Relaxed structures from a DFT study of interstitial W in GaN (P63mc)

They can include metastable forms and reference structures, such as a clean host or a free molecule. Learned potentials proposed many of the starting structures, and made any amorphous part.

A periodic cell (Ga78N78W), relaxed in HSE06:
157
Lattice="11.1438 -2.7574 5.1846 -1.592 -8.2721 10.3692 6.3679 -5.5148 -10.3692" pbc="T T T"
Ga 6.201 -7.441 -7.798
N 6.372 -7.349 -5.854
N 12.737 -7.352 -5.829
N 4.765 -4.592 -5.818
N 9.596 -7.46 -5.587
Ga 6.37 -9.19 -5.188
Ga 4.779 -6.429 -5.181
Ga 7.97 -6.433 -5.188
Ga 11.171 -6.431 -5.14
N 3.186 -3.692 -3.258
N 6.378 -9.191 -3.236
N 9.551 -9.235 -3.155
N 12.702 -9.191 -3.233
N 15.825 -9.186 -3.241
N 4.788 -6.43 -3.229
N 7.95 -6.442 -3.223
N 11.137 -6.428 -3.198
N 6.325 -3.658 -3.148
Ga 4.795 -10.109 -2.589
Ga 7.947 -10.122 -2.575
Ga 11.149 -10.132 -2.561
Ga 14.273 -10.119 -2.591
Ga 6.371 -7.358 -2.585
Ga 9.541 -7.365 -2.599
Ga 12.714 -7.359 -2.589
Ga 15.848 -7.35 -2.59
Ga 4.752 -4.604 -2.556
Ga 7.943 -4.601 -2.598
N 6.341 -12.803 -0.743
N 3.228 -1.894 -0.737
N 4.774 -10.104 -0.634
N 7.959 -10.108 -0.635
N 11.161 -10.108 -0.619
N 14.33 -10.109 -0.636
N 6.371 -7.366 -0.634
N 9.544 -7.36 -0.644
N 12.73 -7.36 -0.645
N 3.185 -7.347 -0.637
N 4.77 -4.613 -0.612
N 7.948 -4.601 -0.642
N 11.137 -4.598 -0.626
Ga 1.547 -0.944 -0.349
Ga 8.002 -11.959 -0.071
Ga 4.78 -11.945 0.011
Ga 11.169 -11.944 0.006
Ga 14.339 -11.946 0.001
Ga 3.189 -9.182 0.002
Ga 6.37 -9.204 0.006
Ga 9.557 -9.196 0
Ga 12.745 -9.187 0.013
Ga 4.784 -6.45 0.006
Ga 7.96 -6.437 -0.006
Ga 11.135 -6.449 -0.02
Ga 14.308 -6.442 -0.013
Ga 3.188 -3.674 0.021
Ga 6.361 -3.676 -0.003
N 1.195 -1.124 1.591
W 7.523 -14.025 1.773
N 9.709 -14.529 1.895
N 8.218 -11.916 1.886
N 11.146 -6.451 1.924
N 7.963 -6.43 1.949
N 9.53 -3.665 1.923
N 11.291 -11.873 1.953
N 14.374 -11.935 1.953
N 4.635 -11.834 1.972
N 3.149 -9.153 1.952
N 6.384 -9.225 1.961
N 9.574 -9.171 1.954
N 12.769 -9.159 1.961
N 1.571 -6.452 1.95
N 4.806 -6.495 1.956
N 3.223 -3.847 1.979
N 6.36 -3.667 1.956
Ga 11.104 -4.615 2.501
Ga 12.806 -12.86 2.599
Ga 8.003 -10.131 2.575
Ga 11.183 -10.061 2.593
Ga 14.342 -10.103 2.594
Ga 4.73 -10.028 2.606
Ga 6.401 -7.387 2.59
Ga 3.173 -7.334 2.588
Ga 9.555 -7.346 2.586
Ga 12.742 -7.332 2.594
Ga 4.831 -4.683 2.605
Ga 1.56 -4.637 2.596
Ga 7.956 -4.59 2.585
Ga 6.387 -1.812 2.578
Ga 9.77 -12.756 2.675
Ga 6.069 -12.644 2.906
Ga 3.252 -2.188 2.896
N 11.069 -4.635 4.428
N 14.333 -15.626 4.549
N 1.589 -10.111 4.546
N 7.966 -10.125 4.537
N 6.383 -7.374 4.54
N 9.546 -7.36 4.539
N 3.184 -7.34 4.537
N 1.591 -4.599 4.55
N 7.947 -4.598 4.537
N 9.581 -12.856 4.601
N 12.748 -12.865 4.555
N 4.764 -10.092 4.558
N 11.151 -10.104 4.55
N 12.737 -7.343 4.551
N 4.789 -4.624 4.556
N 6.291 -12.784 4.788
Ga 12.739 -14.706 5.18
Ga 7.976 -11.938 5.227
Ga 11.174 -11.932 5.22
Ga 3.175 -9.171 5.17
Ga 6.376 -9.204 5.184
Ga 9.551 -9.194 5.177
Ga 12.739 -9.181 5.183
Ga 4.799 -6.458 5.179
Ga 1.584 -6.437 5.165
Ga 7.961 -6.436 5.178
Ga 11.136 -6.436 5.168
Ga 6.364 -3.678 5.184
Ga 9.542 -3.68 5.169
Ga 4.682 -11.89 5.306
Ga 3.197 -3.784 5.298
N 12.692 -14.697 7.134
N 3.196 -9.18 7.11
N 6.366 -9.2 7.135
N 9.532 -9.217 7.131
N 11.102 -6.504 7.126
N 1.601 -6.427 7.105
N 4.797 -6.437 7.121
N 7.948 -6.44 7.133
N 7.96 -11.955 7.172
N 11.138 -11.95 7.16
Ga 1.621 -10.129 7.704
Ga -0.006 -7.32 7.699
Ga 3.199 -7.341 7.727
Ga 9.548 -12.869 7.796
Ga 12.727 -12.865 7.779
Ga 4.774 -10.09 7.798
Ga 7.947 -10.12 7.782
Ga 11.128 -10.118 7.776
Ga 6.369 -7.365 7.777
Ga 9.519 -7.391 7.769
N 4.79 -10.106 9.739
N 7.954 -10.106 9.725
N 11.134 -10.111 9.726
N 6.387 -7.353 9.729
N 3.238 -7.326 9.651
N 9.556 -7.348 9.719
Ga 7.941 -11.944 10.348
Ga 3.2 -9.155 10.304
Ga 11.136 -11.95 10.357
Ga 6.374 -9.184 10.382
Ga 9.539 -9.184 10.351
N 11.141 -11.95 12.313
N 6.404 -9.183 12.332
N 9.541 -9.175 12.29
Ga 7.977 -10.111 12.96
